Relaxed structures: Fm-3m InTe(110) on Ia-3 Y2O3(110)

6 cells of InTe(110) on 2 of Y2O3(110), with [1-1-1] along [001]; the film is strained by −1.4% and −1.4% in the plane and +1.6% along its normal. The learned potential PET-MAD placed the film on the substrate, for up to three pairs of terminations. DFT then relaxed up to 6 Å on each side of the interface, with the rest of the substrate held and the rest of the film rigid, and the same atoms of each slab alone.

The interface (36 In, 120 O, 36 Te and 80 Y atoms), relaxed in r2SCAN+rVV10:
272
Lattice="6.1113 8.6428 0 -12.2227 8.6428 0 0 0 44.8" pbc="T T F"
O 0.858 4.26 6.817
O -2.197 12.902 6.817
O -8.394 10.981 6.88
O 0.773 10.981 6.88
O -2.515 5.924 7.036
Y -7.908 8.86 7.006
Y 1.259 8.86 7.006
O -5.571 14.566 7.036
O -6.718 6.985 7.078
O 2.449 6.985 7.078
Y 1.542 2.227 7.185
Y -4.557 6.529 7.212
Y 4.61 6.529 7.212
Y -1.514 10.87 7.185
O -0.659 1.963 7.388
Y -1.24 4.171 7.359
O -9.955 8.663 7.424
O -0.788 8.663 7.424
O -3.715 10.606 7.388
Y -4.295 12.814 7.359
Y -7.443 5.346 8.527
Y 1.724 5.346 8.527
O -5.128 5.229 8.803
Y -1.715 7.266 8.836
O -3.915 7.834 8.761
O 5.252 7.834 8.761
O -6.97 9.462 8.825
O 2.197 9.462 8.825
O -8.183 13.872 8.803
Y -4.771 15.909 8.836
Y -7.813 11.641 8.916
Y 1.353 11.641 8.916
O 2.087 3.109 9.103
O -2.564 3.384 9.058
O -0.466 5.402 9.06
O -0.969 11.751 9.103
O -5.62 12.027 9.058
O -3.521 14.044 9.06
Y -1.69 1.26 9.164
Y -4.746 9.903 9.164
O -7.11 6.441 10.548
O 2.057 6.441 10.548
O -9.899 8.544 10.473
O -0.732 8.544 10.473
Y -4.788 6.633 10.593
Y 4.379 6.633 10.593
O -0.462 2.312 10.74
O -3.517 10.955 10.74
Y -1.515 4.332 10.812
Y -7.643 8.645 10.826
Y 1.524 8.645 10.826
Y -4.57 12.975 10.812
O -2.58 6.342 10.874
O -5.636 14.985 10.874
Y -10.487 10.668 11.043
Y -1.32 10.668 11.043
O -8.169 10.855 11.044
O 0.998 10.855 11.044
O -5.371 8.72 11.136
O 3.796 8.72 11.136
Y -10.496 7.422 12.433
Y -1.329 7.422 12.433
O -2.583 3.242 12.512
O -5.117 5.587 12.521
O -5.638 11.884 12.512
O -8.173 14.229 12.521
O -0.473 5.26 12.594
O -3.529 13.903 12.594
Y -1.329 1.361 12.676
Y -7.441 5.683 12.676
Y 1.726 5.683 12.676
Y -4.385 10.004 12.676
O 2.061 3.468 12.759
O -8.306 7.841 12.832
O 0.861 7.841 12.832
O -11.361 9.449 12.84
O -2.194 9.449 12.84
O -0.994 12.111 12.759
Y -4.782 3.381 12.919
Y -7.838 12.024 12.919
O -5.25 8.638 14.228
O 3.917 8.638 14.228
Y -1.726 4.462 14.304
O -2.329 6.713 14.309
Y -4.782 13.105 14.304
O -5.385 15.356 14.309
Y 1.528 2.161 14.547
Y -4.583 6.482 14.547
Y 4.583 6.482 14.547
O -8.44 10.482 14.466
O 0.727 10.482 14.466
Y -1.528 10.803 14.547
O -0.727 2.482 14.629
O -3.782 11.125 14.629
O -6.838 6.251 14.785
O 2.329 6.251 14.785
Y -7.441 8.502 14.791
Y 1.726 8.502 14.791
O -3.917 4.326 14.867
O -6.973 12.969 14.867
Y -1.329 0.94 16.175
Y -4.385 9.583 16.175
O 2.194 3.515 16.255
O -0.862 5.123 16.263
O -11.228 9.496 16.336
O -2.061 9.496 16.336
O -0.862 12.158 16.255
O -3.917 13.766 16.263
Y -1.726 7.282 16.419
Y -7.838 11.603 16.419
Y 1.329 11.603 16.419
Y -4.782 15.924 16.419
O -8.694 7.704 16.501
O 0.473 7.704 16.501
O -4.05 7.377 16.574
O 5.117 7.377 16.574
O -6.584 9.722 16.582
O 2.583 9.722 16.582
Y -7.838 5.542 16.662
Y 1.329 5.542 16.662
Y 1.329 2.301 18.047
O -3.782 4.231 17.971
Y -1.726 10.944 18.047
O -6.838 12.874 17.971
O -0.994 2.119 18.052
O -4.05 10.761 18.052
O -6.584 6.624 18.208
O 2.583 6.624 18.208
Y -1.528 4.321 18.29
Y -7.639 8.643 18.29
Y 1.528 8.643 18.29
Y -4.583 12.964 18.29
O -8.694 10.661 18.371
O 0.473 10.661 18.371
Y -4.385 6.342 18.533
O -2.061 6.524 18.528
Y -7.441 14.984 18.533
O -5.117 15.167 18.528
O 0.727 4.412 18.609
O -2.329 13.055 18.609
Y -4.399 3.114 19.922
Y -7.429 11.74 19.905
O 0.462 7.537 19.982
O -8.691 7.557 19.991
O -6.56 9.587 20.044
O 2.59 9.571 20.048
O -11.228 9.906 20.005
O -2.055 9.892 20.019
Y -1.34 1.36 20.158
Y -7.424 5.672 20.177
Y 1.725 5.679 20.158
O -4.036 7.804 20.221
Y -4.373 10.006 20.169
O -2.19 3.517 20.339
O -5.26 5.15 20.286
O 5.132 7.779 20.254
O -5.232 12.205 20.34
O -8.29 13.769 20.323
Y -10.879 7.733 20.367
Y -1.736 7.68 20.406
O 0.83 4.346 21.733
O -8.439 11.024 21.737
O 0.68 10.989 21.733
Y -7.783 8.787 21.767
Y 1.338 8.763 21.769
O -2.154 12.95 21.806
O -2.319 6.149 21.995
O -5.319 14.894 22.007
Y -7.643 15.101 22.025
Y 1.538 2.209 22.063
Y -4.618 6.533 22.08
O -6.885 6.789 22.147
O 2.359 6.772 22.103
Y -1.516 10.759 22.053
O -0.737 1.88 22.292
Y -1.335 4.16 22.313
O -3.792 10.615 22.292
Y -4.354 12.856 22.281
O -0.857 8.587 22.409
O -9.986 8.692 22.388
O -5.166 4.956 23.392
O -6.791 9.548 23.535
O 2.329 9.582 23.479
Y 1.761 5.231 23.674
O -3.833 7.94 23.654
Y -1.222 13.807 23.686
O 5.315 7.738 23.815
Y -7.856 11.532 23.844
Y 1.381 11.578 23.836
O -8.128 13.764 23.767
Y -4.731 16.044 23.803
O 2.184 3.139 23.914
Y -1.792 7.258 23.866
O -5.601 12.083 23.938
O -2.45 3.321 24.124
O -0.438 5.385 24.09
Y 4.319 9.73 24.051
Y -4.797 9.843 24.087
O -0.92 11.593 24.063
O -3.505 14.239 24.145
In -7.402 14.904 25.475
In -1.249 10.037 25.632
In -4.944 13.359 25.596
In -1.182 4.081 25.716
Te 2.365 7.293 26.285
Te 0.109 1.657 26.362
Te -6.062 5.156 26.723
Te -7.79 10.387 26.858
Te -3.742 11.243 26.866
Te -1.987 6.384 26.991
In 1.486 10.489 26.983
In -7.062 7.706 27.545
Te -9.531 6.796 28.529
In 4.485 8.431 28.754
In -10.056 9.866 28.895
In -1.836 12.797 28.896
In 0.348 6.946 28.968
Te -0.673 9.894 28.965
Te -2.833 2.712 29.091
In -3.916 5.498 29.071
In -5.944 11.247 29.117
Te -6.942 13.995 29.105
Te 1.303 4.097 29.202
Te -4.891 8.368 29.259
Te -5.951 4.787 31.193
In 3.293 4.807 31.248
Te -1.788 6.234 31.161
Te 2.388 7.711 31.217
Te -7.942 10.471 31.204
Te -3.816 12.015 31.194
In -4.937 14.844 31.244
Te 0.241 0.462 31.265
In -0.651 3.387 31.323
In 1.312 10.556 31.263
In -2.716 9.149 31.372
In -6.796 7.681 31.495
In -3.796 5.507 33.406
In 0.278 6.947 33.406
In 4.352 8.388 33.406
In -9.907 9.828 33.406
In -5.833 11.268 33.406
In -1.759 12.709 33.406
Te -2.776 2.629 33.49
Te 1.298 4.069 33.49
Te -8.888 6.95 33.49
Te -4.813 8.391 33.49
Te -0.739 9.831 33.49
Te -6.851 14.153 33.49
Te 0.281 0.47 35.565
Te -5.83 4.791 35.565
Te -1.756 6.232 35.565
Te 2.318 7.672 35.565
Te -7.867 10.553 35.565
Te -3.793 11.993 35.565
In -0.738 3.349 35.939
In 3.336 4.79 35.939
In -6.849 7.67 35.939
In -2.775 9.111 35.939
In 1.299 10.551 35.939
In -4.812 14.873 35.939
In -3.792 5.507 37.725
In 0.282 6.948 37.725
In 4.356 8.388 37.725
In -9.903 9.829 37.725
In -5.829 11.269 37.725
In -1.755 12.71 37.725
Te -2.777 2.625 38.013
Te 1.297 4.066 38.013
Te -8.889 6.947 38.013
Te -4.814 8.387 38.013
Te -0.74 9.827 38.013
Te -6.851 14.149 38.013

The strained slab of Fm-3m InTe(110) alone (36 In and 36 Te atoms), relaxed in r2SCAN+rVV10:
72
Lattice="6.1113 8.6428 0 -12.2227 8.6428 0 0 0 25.6" pbc="T T F"
In -2.655 9.114 7.139
In 1.113 10.503 7.139
In -8.767 13.436 7.139
In -4.998 14.824 7.139
Te 0.123 0.73 7.212
Te -5.988 5.052 7.213
Te -1.658 5.928 7.209
Te -7.769 10.25 7.208
Te 2.286 7.649 7.34
Te -3.825 11.97 7.34
In -0.769 3.329 7.873
In -6.88 7.651 7.873
In -3.822 5.489 9.267
In 0.264 6.933 9.319
In 4.31 8.366 9.319
In -9.933 9.811 9.267
In -5.848 11.254 9.319
In -1.802 12.688 9.319
Te -2.974 2.582 9.54
Te 1.436 4.074 9.542
Te -9.086 6.904 9.54
Te -4.675 8.395 9.542
Te -0.77 9.81 9.553
Te -6.881 14.131 9.553
Te 0.232 0.461 11.61
Te -5.879 4.783 11.611
Te -1.772 6.202 11.613
Te -7.883 10.524 11.613
Te 2.285 7.652 11.662
Te -3.826 11.973 11.662
In -0.769 3.332 11.811
In 3.351 4.769 11.849
In -6.881 7.654 11.811
In -2.76 9.09 11.849
In 1.222 10.536 11.848
In -4.889 14.858 11.848
Te -2.807 2.614 13.945
Te 1.267 4.055 13.945
In -3.827 5.492 13.861
Te -8.918 6.936 13.945
In 0.247 6.932 13.861
Te -4.844 8.376 13.945
In 4.321 8.373 13.861
In -9.938 9.813 13.861
Te -0.77 9.816 13.945
In -5.864 11.254 13.861
In -1.79 12.694 13.861
Te -6.881 14.138 13.945
Te 0.25 0.455 16.02
Te -5.861 4.776 16.02
Te -1.787 6.217 16.02
Te 2.287 7.657 16.02
Te -7.898 10.538 16.02
Te -3.824 11.979 16.02
In -0.769 3.334 16.393
In 3.305 4.775 16.393
In -6.88 7.656 16.393
In -2.806 9.096 16.393
In 1.268 10.537 16.393
In -4.843 14.858 16.393
In -3.823 5.492 18.18
In 0.251 6.933 18.18
In 4.325 8.373 18.18
In -9.934 9.814 18.18
In -5.86 11.254 18.18
In -1.786 12.695 18.18
Te -2.808 2.61 18.468
Te 1.266 4.051 18.468
Te -8.919 6.932 18.468
Te -4.845 8.372 18.468
Te -0.771 9.812 18.468
Te -6.882 14.134 18.468

The interface (36 In, 120 O, 36 Te and 80 Y atoms), relaxed in r2SCAN+rVV10:
272
Lattice="6.1113 8.6428 0 -12.2227 8.6428 0 0 0 44.8" pbc="T T F"
O -3.744 8.007 6.925
O 5.423 8.007 6.925
O -7.068 9.467 6.912
O 2.099 9.467 6.912
O -5.24 5.138 6.999
Y 1.737 5.123 6.959
O -8.296 13.781 6.999
Y -1.319 13.765 6.959
O -0.431 5.522 7.122
O -3.487 14.165 7.122
O 2.05 3.072 7.245
Y -1.753 7.263 7.173
Y -7.842 11.571 7.16
Y 1.325 11.571 7.16
O -1.006 11.714 7.245
Y -4.809 15.906 7.173
O -2.675 3.271 7.308
Y -4.915 9.826 7.333
Y 4.252 9.826 7.333
O -5.731 11.913 7.308
Y -4.772 6.605 8.538
Y 4.395 6.605 8.538
O -9.924 8.548 8.538
O -0.757 8.548 8.538
O -7.128 6.404 8.668
O 2.039 6.404 8.668
O -0.489 2.272 8.822
Y -1.496 4.283 8.788
O -3.545 10.914 8.822
Y -4.552 12.926 8.788
O -2.563 6.33 8.944
Y -7.665 8.625 8.855
Y 1.502 8.625 8.855
O -5.618 14.972 8.944
Y -10.536 10.656 9.141
Y -1.369 10.656 9.141
O -5.429 8.737 9.191
O 3.738 8.737 9.191
O -8.204 10.816 9.184
O 0.963 10.816 9.184
O -2.573 3.25 10.602
O -5.1 5.609 10.581
Y -1.328 7.403 10.554
O -5.628 11.893 10.602
O -8.156 14.252 10.581
Y -4.384 16.046 10.554
O -0.473 5.261 10.686
O -3.529 13.904 10.686
Y -1.347 1.367 10.765
Y -7.439 5.679 10.784
Y 1.728 5.679 10.784
Y -4.403 10.01 10.765
O 2.052 3.471 10.851
O -8.332 7.836 10.927
O 0.835 7.836 10.927
O -11.372 9.431 10.94
O -2.205 9.431 10.94
O -1.004 12.114 10.851
Y -4.769 3.394 11.005
Y -7.825 12.037 11.005
O -5.25 8.638 12.315
O 3.917 8.638 12.315
Y -1.726 4.462 12.391
O -2.329 6.713 12.396
Y -4.782 13.105 12.391
O -5.385 15.356 12.396
Y 1.528 2.161 12.634
Y -4.583 6.482 12.634
Y 4.583 6.482 12.634
O -8.44 10.482 12.553
O 0.727 10.482 12.553
Y -1.528 10.803 12.634
O -0.727 2.482 12.715
O -3.782 11.125 12.715
O -6.838 6.251 12.872
O 2.329 6.251 12.872
Y -7.441 8.502 12.877
Y 1.726 8.502 12.877
O -3.917 4.326 12.953
O -6.973 12.969 12.953
Y -1.329 0.94 14.262
O 2.194 3.515 14.341
O -0.862 5.123 14.35
Y -4.385 9.583 14.262
O -0.862 12.158 14.341
O -3.917 13.766 14.35
O -11.228 9.496 14.423
O -2.061 9.496 14.423
Y -1.726 7.282 14.505
Y -7.838 11.603 14.505
Y 1.329 11.603 14.505
Y -4.782 15.924 14.505
O -8.694 7.704 14.588
O 0.473 7.704 14.588
Y -7.838 5.542 14.748
Y 1.329 5.542 14.748
O -4.05 7.377 14.661
O 5.117 7.377 14.661
O -6.584 9.722 14.669
O 2.583 9.722 14.669
O -0.994 2.119 16.139
Y 1.329 2.301 16.133
O -3.782 4.231 16.057
O -4.05 10.761 16.139
Y -1.726 10.944 16.133
O -6.838 12.874 16.057
O -6.584 6.624 16.295
O 2.583 6.624 16.295
Y -1.528 4.321 16.376
Y -7.639 8.643 16.376
Y 1.528 8.643 16.376
Y -4.583 12.964 16.376
O -8.694 10.661 16.458
O 0.473 10.661 16.458
Y -4.385 6.342 16.62
O -2.061 6.524 16.614
Y -7.441 14.984 16.62
O -5.117 15.167 16.614
O 0.727 4.412 16.696
O -2.329 13.055 16.696
Y -4.385 3.101 18.004
Y -7.441 11.743 18.004
O -8.694 7.563 18.084
O 0.473 7.563 18.084
O -11.228 9.908 18.092
O -2.061 9.908 18.092
Y -1.329 1.361 18.248
Y -7.441 5.683 18.248
Y 1.726 5.683 18.248
O -6.584 9.582 18.165
O 2.583 9.582 18.165
Y -4.385 10.004 18.248
O -4.05 7.79 18.33
O 5.117 7.79 18.33
O -2.194 3.52 18.403
O -5.25 5.128 18.411
O -5.25 12.163 18.403
O -8.306 13.77 18.411
Y -10.893 7.703 18.491
Y -1.726 7.703 18.491
O 0.852 4.315 19.789
O -2.211 12.966 19.799
Y -7.835 8.786 19.878
Y 1.313 8.79 19.87
O -8.442 11.026 19.871
O 0.713 11.059 19.879
O -2.333 6.155 20.047
Y 1.517 2.162 20.11
Y -4.578 6.474 20.1
Y 4.579 6.492 20.128
Y -1.522 10.789 20.122
O -5.371 14.815 20.062
O -6.834 6.81 20.169
O 2.334 6.817 20.189
O -0.731 1.919 20.346
Y -1.322 4.171 20.35
Y -4.37 12.831 20.326
O -0.881 8.639 20.407
O -3.787 10.576 20.356
O -10.025 8.641 20.497
Y -7.416 5.304 21.758
Y 1.752 5.278 21.752
O -3.964 7.827 21.844
O -6.944 9.453 21.831
O 2.165 9.505 21.802
O -5.134 5.179 21.869
O 5.258 7.807 21.874
O -8.165 13.831 21.897
Y -7.837 11.622 21.997
Y 1.341 11.635 21.989
Y -4.81 15.927 22.047
O 2.078 3.05 22.114
O -2.561 3.389 22.113
Y -1.75 7.261 22.062
O -5.594 12.028 22.1
O -0.455 5.402 22.152
Y -4.769 9.856 22.231
O -1.002 11.706 22.165
O -3.538 14.025 22.19
Y -1.69 1.228 22.329
O -0.715 8.722 23.327
O -7.058 6.609 23.439
O 2.073 6.496 23.521
O -0.345 2.402 23.636
Y -4.803 6.664 23.551
Y 4.31 6.684 23.63
Y -1.456 4.331 23.749
O -2.739 6.075 23.749
Y 1.523 8.589 23.701
Y -4.55 12.946 23.727
O -10.027 8.533 23.754
Y -7.64 8.673 23.83
O -3.512 10.931 23.811
O -5.72 14.802 23.908
O 3.672 8.699 24.013
Y -1.306 10.617 24.017
Y -10.453 10.69 24.003
O -8.262 10.809 23.962
O 0.976 10.941 24.129
O -5.365 8.768 24.173
In -4.592 15.851 25.6
In -4.562 9.946 25.757
In 1.448 11.394 26.178
In 1.427 4.078 26.713
Te -2.009 8.604 26.677
Te -1.184 12.748 26.652
Te -7.619 12.911 26.769
Te -2.091 4.079 26.864
In 1.813 8.439 26.95
Te 4.824 8.43 26.932
Te -7.46 8.537 26.981
In -4.569 12.746 27.008
In -1.685 6.396 28.766
In -1.6 10.602 28.754
In -7.698 10.718 28.82
In -7.588 14.938 28.844
In -1.558 1.961 28.906
Te 1.461 6.178 28.876
In -7.617 6.347 28.857
Te -10.739 10.686 29.04
Te -4.671 6.314 29.152
Te 1.446 10.434 29.192
Te -4.63 10.739 29.238
Te -4.532 14.923 29.165
Te -1.592 4.118 31.075
Te 4.534 8.418 31.121
Te -7.686 8.502 31.103
Te -1.6 8.46 31.071
Te -7.681 12.821 31.102
Te -1.538 12.761 31.057
In 1.476 4.096 31.207
In -4.623 4.213 31.223
In -4.639 8.388 31.237
In -10.739 8.459 31.239
In 1.45 8.45 31.344
In -4.591 12.816 31.271
In -1.573 1.969 33.294
In -7.684 6.29 33.294
In -1.573 6.29 33.294
In -7.684 10.612 33.294
In -1.573 10.612 33.294
In -7.684 14.933 33.294
Te -4.626 6.293 33.379
Te 1.486 6.293 33.379
Te -10.737 10.614 33.379
Te -4.626 10.614 33.379
Te 1.486 10.614 33.379
Te -4.626 14.935 33.379
Te -1.569 4.134 35.454
Te -7.681 8.456 35.454
Te -1.569 8.456 35.454
Te 4.542 8.456 35.454
Te -7.681 12.777 35.454
Te -1.569 12.777 35.454
In -4.626 4.133 35.827
In 1.485 4.133 35.827
In -10.738 8.455 35.827
In -4.626 8.455 35.827
In 1.485 8.455 35.827
In -4.626 12.776 35.827
In -1.573 1.973 37.614
In -7.685 6.295 37.614
In -1.573 6.295 37.614
In -7.685 10.616 37.614
In -1.573 10.616 37.614
In -7.685 14.937 37.614
Te -4.629 6.29 37.902
Te 1.482 6.29 37.902
Te -10.741 10.612 37.902
Te -4.629 10.612 37.902
Te 1.482 10.612 37.902
Te -4.629 14.933 37.902
